Relaxed structures from a DFT study of these cases:
- trimethylaluminium adsorbed on a full inhibitor layer of acetic acid (bound by AcOH → C2H3O2* + ½ H2; 6.7 per nm²) on bare Cu(111)
- the reaction [C2H3O2]* + AlMe3 → Me* + [C2H3O2]AlMe2* (AlMe3 = trimethylaluminium) at a full inhibitor layer of acetic acid (bound by AcOH → C2H3O2* + ½ H2; 6.7 per nm²) on bare Cu(111)
- the reaction AlMe3 → AlMe2* + Me* (AlMe3 = trimethylaluminium) at a full inhibitor layer of acetic acid (bound by AcOH → C2H3O2* + ½ H2; 6.7 per nm²) on bare Cu(111)
- trimethylaluminium adsorbed on a full inhibitor layer of acetic acid (bound by AcOH → C2H3O2* + ½ H2; 6.7 per nm²), less one molecule per cell, on bare Cu(111)
- the reaction AlMe3 → AlMe2* + Me* (AlMe3 = trimethylaluminium) at a full inhibitor layer of acetic acid (bound by AcOH → C2H3O2* + ½ H2; 6.7 per nm²), less one molecule per cell, on bare Cu(111)
- the reaction [C2H3O2]* + AlMe3 → Me* + [C2H3O2]AlMe2* (AlMe3 = trimethylaluminium) at a full inhibitor layer of acetic acid (bound by AcOH → C2H3O2* + ½ H2; 6.7 per nm²), less one molecule per cell, on bare Cu(111)
- the reaction AlMe3 → C3H8Al* + H* (by C-H scission; AlMe3 = trimethylaluminium) at a full inhibitor layer of acetic acid (bound by AcOH → C2H3O2* + ½ H2; 6.7 per nm²), less one molecule per cell, on bare Cu(111)

They can include metastable forms and reference structures, such as a clean host or a free molecule. Learned potentials proposed many of the starting structures, and made any amorphous part.

A slab (AlC23Cu108H39O20), relaxed in r2SCAN+rVV10 with the first 54 atoms held:
191
Lattice="13.0813 0 0 -6.5407 11.3288 0 0 0 27.5" pbc="T T F"
Cu 2.907 0 6
Cu 7.267 0 6
Cu 11.628 0 6
Cu 0.727 1.259 6
Cu 5.087 1.259 6
Cu 9.448 1.259 6
Cu -1.454 2.518 6
Cu 2.907 2.518 6
Cu 7.267 2.518 6
Cu 0.727 3.776 6
Cu 5.087 3.776 6
Cu 9.448 3.776 6
Cu -1.454 5.035 6
Cu 2.907 5.035 6
Cu 7.267 5.035 6
Cu -3.634 6.294 6
Cu 0.727 6.294 6
Cu 5.087 6.294 6
Cu -1.454 7.553 6
Cu 2.907 7.553 6
Cu 7.267 7.553 6
Cu -3.634 8.811 6
Cu 0.727 8.811 6
Cu 5.087 8.811 6
Cu -5.814 10.07 6
Cu -1.453 10.07 6
Cu 2.907 10.07 6
Cu 1.454 0 8.055
Cu 5.814 0 8.055
Cu 10.174 0 8.055
Cu -0.727 1.259 8.055
Cu 3.634 1.259 8.055
Cu 7.994 1.259 8.055
Cu 1.454 2.518 8.055
Cu 5.814 2.518 8.055
Cu 10.174 2.518 8.055
Cu -0.727 3.776 8.055
Cu 3.634 3.776 8.055
Cu 7.994 3.776 8.055
Cu -2.907 5.035 8.055
Cu 1.454 5.035 8.055
Cu 5.814 5.035 8.055
Cu -0.727 6.294 8.055
Cu 3.634 6.294 8.055
Cu 7.994 6.294 8.055
Cu -2.907 7.553 8.055
Cu 1.454 7.553 8.055
Cu 5.814 7.553 8.055
Cu -5.087 8.811 8.055
Cu -0.727 8.811 8.055
Cu 3.634 8.811 8.055
Cu -2.907 10.07 8.055
Cu 1.454 10.07 8.055
Cu 5.814 10.07 8.055
Cu 6.513 1.24 10.063
Cu 10.903 1.242 10.138
Cu 4.342 2.489 10.14
Cu 8.736 2.501 10.078
Cu 2.158 3.735 10.086
Cu 6.539 3.75 10.071
Cu 10.897 3.755 10.145
Cu -0.019 5.001 10.124
Cu 4.359 5.015 10.075
Cu 8.694 5.008 10.087
Cu -2.183 6.272 10.072
Cu 2.159 6.288 10.092
Cu 6.519 6.286 10.123
Cu -0.005 7.537 10.056
Cu 4.349 7.541 10.136
Cu 8.694 7.559 10.084
Cu -2.207 8.804 10.129
Cu 2.196 8.801 10.083
Cu -0.023 10.047 10.055
Cu -2.203 11.313 10.125
Cu 2.198 11.313 10.093
Cu 2.166 1.246 10.159
Cu -0.001 2.488 10.171
Cu 6.534 8.796 10.151
Cu -4.383 10.05 10.165
Cu 4.363 10.062 10.152
Cu 6.54 11.312 10.189
Cu 7.27 2.444 12.038
Cu 2.895 5.03 12.019
Cu 9.436 6.264 12.01
Cu 0.724 8.815 12.028
Cu 0.71 11.289 12.016
Cu 9.413 1.256 12.136
Cu 5.116 3.746 12.09
Cu 9.404 3.791 12.144
Cu 7.243 4.98 12.125
Cu 0.708 6.294 12.107
Cu -1.441 7.534 12.069
Cu -1.427 10.037 12.14
Cu 11.588 0.001 12.207
Cu 5.114 1.239 12.175
Cu 11.622 2.52 12.179
Cu 2.939 2.551 12.196
Cu 0.726 3.792 12.169
Cu -1.517 5.023 12.176
Cu 5.016 6.271 12.154
Cu 2.846 7.522 12.156
Cu 7.268 7.471 12.166
Cu -3.617 8.747 12.198
Cu 5.063 8.78 12.157
Cu 7.256 10.013 12.237
Cu 2.858 10.055 12.164
Cu -3.618 11.293 12.151
Cu 0.757 1.245 12.255
O 6.163 4.165 13.833
O -0.323 7.138 13.762
O 8.515 1.646 13.919
O 1.129 4.29 14.048
O -0.895 10.172 14.027
O 2.945 0.008 14.081
O 11.396 0.219 14.149
O 5.556 1.09 14.104
O 11.571 2.454 14.122
O 3.114 3.241 14.1
O 9.019 3.824 14.106
O 4.868 5.964 14.124
O 7.722 6.933 14.056
O 2.51 7.621 14.094
O -3.435 8.093 14.084
O 5.136 8.753 14.088
O 2.343 9.862 14.062
O 1.076 1.237 14.221
O -1.622 5.365 14.158
O 7.135 9.756 14.195
C 8.659 2.725 14.582
C 2.172 3.89 14.639
C 5.556 5.025 14.569
C -0.905 6.304 14.552
C 8.764 7.374 14.629
C -0.856 11.282 14.633
C 2.065 0.639 14.724
C 11.498 1.343 14.71
C 2.422 8.745 14.653
C 6.12 9.222 14.715
C 8.335 2.634 16.049
C 5.708 4.863 16.049
H 9.411 5.948 16.028
C -0.667 6.525 16.012
H 7.246 2.56 16.119
C 2.305 4.268 16.089
H 2.619 5.315 16.119
C 8.979 6.953 16.056
C -0.573 11.223 16.108
C 2.269 0.69 16.214
C 11.534 1.346 16.215
H 0.407 6.466 16.189
C 2.363 8.772 16.157
C 6.059 9.112 16.215
H 0.506 11.092 16.226
H 5.411 3.852 16.329
H 6.762 4.986 16.3
H -0.989 7.536 16.268
H 3.246 1.137 16.405
H 12.501 0.948 16.524
H 8.765 1.725 16.463
H 5.774 8.094 16.484
H 1.315 8.717 16.461
H 2.78 9.705 16.533
H 10.764 0.682 16.61
H 5.667 0.815 16.602
H 11.414 2.354 16.608
H 8.695 3.516 16.577
H 3.048 3.656 16.594
H 1.337 4.184 16.582
H 5.109 5.595 16.587
H -1.192 5.789 16.616
H 8.03 6.904 16.586
H -3.415 7.624 16.565
H 2.894 7.918 16.574
H 5.277 9.781 16.577
H -1.075 10.366 16.556
H -4.249 11 16.604
H 1.499 1.271 16.714
H 7.008 9.38 16.674
H 8.086 0.209 18.546
H 4.977 3.382 18.559
H 7.751 5.177 18.628
H 5.055 1.616 18.68
H 9.531 1.154 18.938
H 9.322 4.409 18.892
Al 7.423 2.65 19.048
C 5.467 2.55 19.071
C 8.476 1.007 19.186
C 8.274 4.406 19.203
H 5.142 2.612 20.118
H 8.445 0.618 20.21
H 8.257 4.743 20.246

A slab (AlC23Cu108H39O20), relaxed in r2SCAN+rVV10 with the first 54 atoms held:
191
Lattice="13.0813 0 0 -6.5407 11.3288 0 0 0 27.5" pbc="T T F"
Cu 2.907 0 6
Cu 7.267 0 6
Cu 11.628 0 6
Cu 0.727 1.259 6
Cu 5.087 1.259 6
Cu 9.448 1.259 6
Cu -1.454 2.518 6
Cu 2.907 2.518 6
Cu 7.267 2.518 6
Cu 0.727 3.776 6
Cu 5.087 3.776 6
Cu 9.448 3.776 6
Cu -1.454 5.035 6
Cu 2.907 5.035 6
Cu 7.267 5.035 6
Cu -3.634 6.294 6
Cu 0.727 6.294 6
Cu 5.087 6.294 6
Cu -1.454 7.553 6
Cu 2.907 7.553 6
Cu 7.267 7.553 6
Cu -3.634 8.811 6
Cu 0.727 8.811 6
Cu 5.087 8.811 6
Cu -5.814 10.07 6
Cu -1.453 10.07 6
Cu 2.907 10.07 6
Cu 1.454 0 8.055
Cu 5.814 0 8.055
Cu 10.174 0 8.055
Cu -0.727 1.259 8.055
Cu 3.634 1.259 8.055
Cu 7.994 1.259 8.055
Cu 1.454 2.518 8.055
Cu 5.814 2.518 8.055
Cu 10.174 2.518 8.055
Cu -0.727 3.776 8.055
Cu 3.634 3.776 8.055
Cu 7.994 3.776 8.055
Cu -2.907 5.035 8.055
Cu 1.454 5.035 8.055
Cu 5.814 5.035 8.055
Cu -0.727 6.294 8.055
Cu 3.634 6.294 8.055
Cu 7.994 6.294 8.055
Cu -2.907 7.553 8.055
Cu 1.454 7.553 8.055
Cu 5.814 7.553 8.055
Cu -5.087 8.811 8.055
Cu -0.727 8.811 8.055
Cu 3.634 8.811 8.055
Cu -2.907 10.07 8.055
Cu 1.454 10.07 8.055
Cu 5.814 10.07 8.055
Cu -0.008 7.543 10.049
Cu 2.171 1.241 10.149
Cu 6.519 1.245 10.066
Cu 10.903 1.239 10.136
Cu -0.004 2.484 10.149
Cu 4.349 2.487 10.135
Cu 8.736 2.505 10.081
Cu 2.172 3.732 10.085
Cu 6.54 3.748 10.078
Cu 10.898 3.758 10.147
Cu -0.016 5.005 10.109
Cu 4.343 5.014 10.098
Cu 8.69 5.008 10.086
Cu -2.181 6.269 10.074
Cu 2.162 6.286 10.092
Cu 6.512 6.28 10.123
Cu 4.347 7.539 10.14
Cu 8.689 7.557 10.084
Cu -2.214 8.806 10.13
Cu 2.194 8.801 10.083
Cu -0.028 10.051 10.056
Cu -2.203 11.311 10.126
Cu 2.197 11.313 10.09
Cu 6.53 8.791 10.151
Cu -4.385 10.047 10.166
Cu 4.361 10.059 10.156
Cu 6.536 11.305 10.18
Cu 9.447 6.262 12.003
Cu 0.719 8.824 12.027
Cu 0.714 11.287 12.014
Cu 9.427 1.261 12.131
Cu 7.285 2.443 12.06
Cu 5.119 3.738 12.093
Cu 0.724 3.76 12.121
Cu 9.42 3.806 12.145
Cu 2.866 5.028 12.06
Cu 7.243 4.982 12.13
Cu 0.686 6.32 12.077
Cu -1.457 7.538 12.065
Cu 0.76 1.245 12.218
Cu 5.125 1.229 12.167
Cu -1.452 2.518 12.173
Cu 2.969 2.522 12.192
Cu -1.487 5.02 12.193
Cu 5.005 6.263 12.166
Cu 2.842 7.537 12.151
Cu 7.261 7.467 12.16
Cu -3.629 8.743 12.208
Cu 5.061 8.778 12.165
Cu -1.431 10.034 12.153
Cu 7.25 10.012 12.231
Cu 2.858 10.064 12.163
Cu -3.617 11.282 12.153
Cu 5.049 11.328 12.215
O -0.313 7.2 13.742
O 6.181 4.16 13.844
O 1.594 4.586 13.799
O 8.447 1.717 13.875
O 2.918 0.017 14.093
O 5.551 1.083 14.089
O 11.586 2.455 14.119
O 9.068 3.854 14.115
O 4.832 5.918 14.133
O 7.672 6.915 14.052
O 2.522 7.642 14.09
O -3.444 8.002 14.076
O 5.152 8.735 14.101
O 2.354 9.884 14.063
O -0.94 10.163 14.056
O 11.388 0.222 14.164
O 1.051 1.259 14.182
O 3.182 3.064 14.198
O -1.45 5.332 14.192
O 7.144 9.754 14.192
C 8.663 2.765 14.578
C 2.358 3.92 14.586
C 5.528 4.984 14.58
C -0.826 6.347 14.557
C 8.752 7.275 14.611
C -0.872 11.283 14.64
C 2.022 0.649 14.701
C 11.504 1.349 14.716
C 2.444 8.766 14.651
C 6.148 9.19 14.719
H 9.478 5.752 15.844
C 8.366 2.64 16.042
C 2.219 4.248 16.042
C -0.62 6.643 16.01
C 9.017 6.735 15.987
H 7.285 2.549 16.145
C 5.611 4.775 16.061
C -0.566 11.26 16.112
C 2.127 0.663 16.207
C 11.559 1.373 16.221
H 2.46 5.305 16.173
H 0.454 6.658 16.202
H -1.004 7.644 16.218
C 2.42 8.803 16.155
C 6.137 9.043 16.218
H 0.521 11.223 16.214
H 5.284 3.759 16.293
H 1.175 4.107 16.331
H 8.808 1.725 16.431
H 6.653 4.865 16.368
H 3.184 0.661 16.482
H -0.522 1.062 16.524
H 8.085 6.607 16.534
H -3.382 7.375 16.539
H 5.595 8.141 16.498
H 1.386 8.929 16.484
H 2.994 9.66 16.506
H 10.85 0.659 16.64
H 5.613 0.834 16.601
H 1.615 1.524 16.63
H 11.369 2.375 16.603
H 8.724 3.505 16.597
H 5 5.501 16.592
H -1.108 5.905 16.641
H 2.82 7.88 16.571
H 7.151 9.019 16.615
H 5.615 9.904 16.643
H -0.987 10.371 16.58
H -4.894 11.072 16.557
H 2.871 3.634 16.657
H -2.971 9.425 17.493
C -3.287 9.494 18.54
H 3.818 2.285 18.588
H -4.081 8.756 18.681
H 6.664 11.047 18.861
H 5.048 1.085 18.985
Al -3.851 11.324 18.954
H -2.43 9.175 19.142
H 0.531 1.406 19.181
C 4.027 1.405 19.205
C 0.82 0.373 19.393
H 4.018 1.76 20.242
H 0.637 0.214 20.462

A slab (AlC23Cu108H39O20), relaxed in r2SCAN+rVV10 with the first 54 atoms held:
191
Lattice="13.0813 0 0 -6.5407 11.3288 0 0 0 27.5" pbc="T T F"
Cu 2.907 0 6
Cu 7.267 0 6
Cu 11.628 0 6
Cu 0.727 1.259 6
Cu 5.087 1.259 6
Cu 9.448 1.259 6
Cu -1.454 2.518 6
Cu 2.907 2.518 6
Cu 7.267 2.518 6
Cu 0.727 3.776 6
Cu 5.087 3.776 6
Cu 9.448 3.776 6
Cu -1.454 5.035 6
Cu 2.907 5.035 6
Cu 7.267 5.035 6
Cu -3.634 6.294 6
Cu 0.727 6.294 6
Cu 5.087 6.294 6
Cu -1.454 7.553 6
Cu 2.907 7.553 6
Cu 7.267 7.553 6
Cu -3.634 8.811 6
Cu 0.727 8.811 6
Cu 5.087 8.811 6
Cu -5.814 10.07 6
Cu -1.453 10.07 6
Cu 2.907 10.07 6
Cu 1.454 0 8.055
Cu 5.814 0 8.055
Cu 10.174 0 8.055
Cu -0.727 1.259 8.055
Cu 3.634 1.259 8.055
Cu 7.994 1.259 8.055
Cu 1.454 2.518 8.055
Cu 5.814 2.518 8.055
Cu 10.174 2.518 8.055
Cu -0.727 3.776 8.055
Cu 3.634 3.776 8.055
Cu 7.994 3.776 8.055
Cu -2.907 5.035 8.055
Cu 1.454 5.035 8.055
Cu 5.814 5.035 8.055
Cu -0.727 6.294 8.055
Cu 3.634 6.294 8.055
Cu 7.994 6.294 8.055
Cu -2.907 7.553 8.055
Cu 1.454 7.553 8.055
Cu 5.814 7.553 8.055
Cu -5.087 8.811 8.055
Cu -0.727 8.811 8.055
Cu 3.634 8.811 8.055
Cu -2.907 10.07 8.055
Cu 1.454 10.07 8.055
Cu 5.814 10.07 8.055
Cu 2.169 11.302 10.039
Cu 2.169 1.243 10.143
Cu 6.53 1.24 10.096
Cu 10.904 1.235 10.104
Cu -0.008 2.48 10.138
Cu 4.337 2.518 10.123
Cu 8.714 2.495 10.076
Cu 2.153 3.745 10.096
Cu 10.888 3.747 10.081
Cu 6.529 3.751 10.083
Cu -0.013 5.037 10.094
Cu 4.354 5.011 10.108
Cu 8.722 5.033 10.087
Cu 2.179 6.245 10.08
Cu -2.192 6.309 10.077
Cu 6.519 6.294 10.103
Cu 0.002 7.549 10.114
Cu 4.358 7.543 10.099
Cu 8.713 7.539 10.142
Cu 2.179 8.798 10.093
Cu -0.017 10.044 10.112
Cu 4.373 10.073 10.118
Cu -2.214 11.297 10.105
Cu -2.208 8.797 10.157
Cu 6.544 8.793 10.156
Cu -4.384 10.041 10.194
Cu 6.545 11.305 10.194
Cu -1.5 5.012 12.033
Cu 7.263 5.016 12.046
Cu 7.271 0 12.107
Cu 5.089 1.248 12.086
Cu 9.405 1.193 12.059
Cu 7.242 2.465 12.122
Cu 11.562 2.526 12.135
Cu 9.414 3.734 12.086
Cu 0.644 3.791 12.096
Cu 2.918 4.952 12.113
Cu 9.472 6.242 12.146
Cu 0.743 6.274 12.133
Cu 5.047 6.263 12.131
Cu -1.418 7.537 12.136
Cu 2.889 7.498 12.054
Cu 5.017 8.793 12.117
Cu -1.439 10.103 12.137
Cu 2.876 10.086 12.098
Cu 11.622 0.042 12.216
Cu 0.742 1.269 12.236
Cu 2.919 2.52 12.171
Cu 5.145 3.735 12.173
Cu 7.255 7.464 12.181
Cu -3.651 8.754 12.238
Cu 0.742 8.817 12.158
Cu -3.636 11.325 12.171
Cu 7.213 10.006 12.28
C 8.68 0.023 13.715
O 8.226 3.269 13.777
O 1.949 6.718 13.827
O 2.806 3.708 13.944
O -2.67 5.527 13.915
O 0.618 4.157 14.045
O -1.025 7.032 14.04
O 4.784 8.951 14.039
O -1.421 9.783 14.029
O 2.883 0.081 14.112
H 9.079 0.958 14.116
O 11.302 2.631 14.097
O 5.59 4.061 14.091
O 4.771 6.143 14.074
O 7.532 7.019 14.124
O 1.144 8.771 14.143
H 2.744 10.544 14.146
H 1.131 11.248 14.137
O 11.481 0.405 14.181
O 1.022 1.321 14.223
O -3.751 8.362 14.186
O 6.854 9.79 14.253
C -1.72 6.116 14.534
C 1.723 3.918 14.585
C 1.719 7.745 14.559
C 1.959 0.657 14.745
C 11.397 1.537 14.72
C 5.207 5.121 14.662
C 8.428 7.679 14.729
C 5.75 9.401 14.719
C 8.011 3.143 15.016
C -1.242 10.29 15.139
O 5.668 0.179 15.295
O 7.314 2.198 15.461
H 8.363 5.122 15.63
H 9.713 4.03 15.827
H -1.114 4.591 15.833
C 8.635 4.117 15.949
C -1.385 5.644 15.92
H 3.196 7.237 15.984
C 2.205 7.692 15.977
C 1.788 3.907 16.084
H -2.076 8.595 16.097
C 2.025 0.527 16.242
C 11.326 1.58 16.224
C 5.265 5.172 16.165
C 8.422 7.645 16.239
C 5.534 9.427 16.208
H -0.548 6.21 16.321
C -1.422 9.423 16.35
H 2.638 3.328 16.433
H 1.9 4.937 16.427
H 2.23 8.687 16.415
H 4.572 9.894 16.418
H 10.31 1.317 16.532
H 0.862 3.51 16.495
H 5.581 6.163 16.486
H -4.556 10.792 16.482
H 2.987 0.901 16.595
Al 6.52 1.074 16.612
H 11.559 2.573 16.603
H 5.918 4.404 16.566
H 4.261 4.999 16.557
H -2.242 5.728 16.587
H 1.531 7.066 16.568
H 7.584 7.071 16.626
H -3.727 7.215 16.604
H 5.484 8.4 16.575
H -4.707 8.667 16.61
H -0.439 9.03 16.622
H 11.998 0.841 16.653
H 1.213 1.052 16.737
H 6.33 9.957 16.724
H 2.074 10.904 16.681
H 8.339 3.932 16.98
H -1.81 9.992 17.195
H 4.49 2.543 17.253
C 1.405 11.326 17.439
C 5.248 1.978 17.801
H 1.029 10.494 18.042
H 8.563 0.604 18.112
H 4.718 1.262 18.44
H 5.739 2.684 18.481

A slab (AlC23Cu108H39O20), relaxed in r2SCAN+rVV10 with the first 54 atoms held:
191
Lattice="13.0813 0 0 -6.5407 11.3288 0 0 0 27.5" pbc="T T F"
Cu 2.907 0 6
Cu 7.267 0 6
Cu 11.628 0 6
Cu 0.727 1.259 6
Cu 5.087 1.259 6
Cu 9.448 1.259 6
Cu -1.454 2.518 6
Cu 2.907 2.518 6
Cu 7.267 2.518 6
Cu 0.727 3.776 6
Cu 5.087 3.776 6
Cu 9.448 3.776 6
Cu -1.454 5.035 6
Cu 2.907 5.035 6
Cu 7.267 5.035 6
Cu -3.634 6.294 6
Cu 0.727 6.294 6
Cu 5.087 6.294 6
Cu -1.454 7.553 6
Cu 2.907 7.553 6
Cu 7.267 7.553 6
Cu -3.634 8.811 6
Cu 0.727 8.811 6
Cu 5.087 8.811 6
Cu -5.814 10.07 6
Cu -1.453 10.07 6
Cu 2.907 10.07 6
Cu 1.454 0 8.055
Cu 5.814 0 8.055
Cu 10.174 0 8.055
Cu -0.727 1.259 8.055
Cu 3.634 1.259 8.055
Cu 7.994 1.259 8.055
Cu 1.454 2.518 8.055
Cu 5.814 2.518 8.055
Cu 10.174 2.518 8.055
Cu -0.727 3.776 8.055
Cu 3.634 3.776 8.055
Cu 7.994 3.776 8.055
Cu -2.907 5.035 8.055
Cu 1.454 5.035 8.055
Cu 5.814 5.035 8.055
Cu -0.727 6.294 8.055
Cu 3.634 6.294 8.055
Cu 7.994 6.294 8.055
Cu -2.907 7.553 8.055
Cu 1.454 7.553 8.055
Cu 5.814 7.553 8.055
Cu -5.087 8.811 8.055
Cu -0.727 8.811 8.055
Cu 3.634 8.811 8.055
Cu -2.907 10.07 8.055
Cu 1.454 10.07 8.055
Cu 5.814 10.07 8.055
Cu 2.162 1.243 10.135
Cu 6.513 1.244 10.149
Cu 10.903 1.229 10.096
Cu -0.01 2.491 10.13
Cu 8.706 2.481 10.054
Cu 2.149 3.74 10.081
Cu 6.523 3.759 10.071
Cu 10.88 3.754 10.073
Cu -0.021 5.019 10.079
Cu 4.352 5.014 10.085
Cu 8.735 5.047 10.055
Cu -2.179 6.32 10.074
Cu 2.18 6.259 10.079
Cu 6.545 6.282 10.121
Cu 4.356 7.537 10.126
Cu 8.711 7.546 10.126
Cu -0.004 7.568 10.104
Cu -2.196 8.813 10.142
Cu 2.185 8.776 10.086
Cu -0.003 10.063 10.121
Cu 4.379 10.058 10.123
Cu -2.218 11.319 10.137
Cu 2.155 11.297 10.084
Cu 4.351 2.491 10.15
Cu 6.541 8.79 10.168
Cu -4.394 10.051 10.171
Cu 6.53 11.304 10.194
Cu -1.507 5.026 12.043
Cu 9.415 1.211 12.058
Cu 2.873 2.516 12.145
Cu 7.265 2.525 12.134
Cu 11.558 2.528 12.094
Cu 9.396 3.717 12.055
Cu 0.633 3.815 12.131
Cu 5.117 3.755 12.117
Cu 2.885 4.969 12.067
Cu 7.338 4.997 12.076
Cu -3.581 6.286 12.103
Cu 0.715 6.273 12.055
Cu 5.086 6.274 12.117
Cu 2.884 7.45 12.131
Cu 0.788 8.835 12.144
Cu 2.9 10.037 12.066
Cu -1.43 10.078 12.112
Cu 7.286 0.018 12.183
Cu 11.551 0.019 12.24
Cu 0.683 1.28 12.195
Cu 5.082 1.274 12.236
Cu 7.278 7.476 12.204
Cu -1.377 7.566 12.163
Cu -3.638 8.788 12.173
Cu 5.018 8.76 12.168
Cu -3.693 11.325 12.178
Cu 7.175 10.02 12.279
C 8.113 3.84 13.724
O 5.222 5.058 13.773
O -2.562 5.57 13.842
O 2.863 3.699 13.85
O 11.279 2.659 14.018
O 2.385 6.967 14.035
O -1.249 10.153 14.008
O 2.612 0.01 14.119
O 8.028 0.788 14.096
H 7.441 3.085 14.14
H 9.112 3.648 14.139
O 0.717 4.253 14.117
H 7.81 4.813 14.134
O -0.983 7.122 14.115
O -3.645 8.47 14.092
O 4.818 8.818 14.125
O 1.281 8.912 14.079
O 11.201 0.428 14.206
O 5.107 1.051 14.205
O 0.855 1.389 14.163
O 7.611 7.166 14.175
O 6.788 9.875 14.255
C 1.845 3.973 14.577
C -1.703 6.197 14.556
C 1.73 7.876 14.632
C 1.727 0.665 14.722
C 11.246 1.591 14.69
C 8.572 7.8 14.71
C -1.41 11.211 14.677
C 5.746 9.392 14.766
C 5.305 4.877 15.018
C 8.021 0.764 15.345
O 5.602 3.74 15.485
H 4.499 6.804 15.452
H 2.978 10.578 15.471
H -0.821 4.901 15.92
C 5.091 6.03 15.936
C -1.538 5.725 15.969
O 7.407 1.621 16.066
C 2.085 3.992 16.057
H 6.083 6.437 16.147
C 1.484 7.692 16.104
C 2.188 11.002 16.086
C 1.736 0.606 16.225
C 11.23 1.782 16.184
C -4.372 7.784 16.209
C -1.564 10.987 16.155
H 2.907 3.328 16.314
H 2.386 5.005 16.329
H 1.271 6.646 16.309
C 5.594 9.456 16.264
H 1.451 10.224 16.276
H -2.4 10.3 16.291
H -1.037 2.456 16.449
H -2.475 5.338 16.363
H 0.643 8.301 16.426
H 10.299 2.279 16.469
H 8.524 4.669 16.473
H -3.32 7.746 16.483
H 4.543 9.482 16.54
H -0.672 10.493 16.542
H -4.707 10.899 16.542
H 0.836 1.05 16.643
H 2.609 1.141 16.599
H 1.182 3.735 16.609
H -1.138 6.512 16.604
H -4.771 8.727 16.585
H 4.812 0.58 16.7
H 11.324 0.842 16.719
H 8.172 6.957 16.666
H 2.381 7.976 16.661
H 6.033 8.559 16.703
H 6.116 10.32 16.666
Al 6.579 3.01 16.839
H 4.65 5.697 16.875
H 9.098 0.034 17.044
C 8.015 4.253 17.347
H 8.776 3.744 17.948
H 4.323 2.261 17.951
H 7.661 5.092 17.956
C 5.345 2.479 18.274
H 5.69 1.606 18.838
H 5.268 3.301 18.996
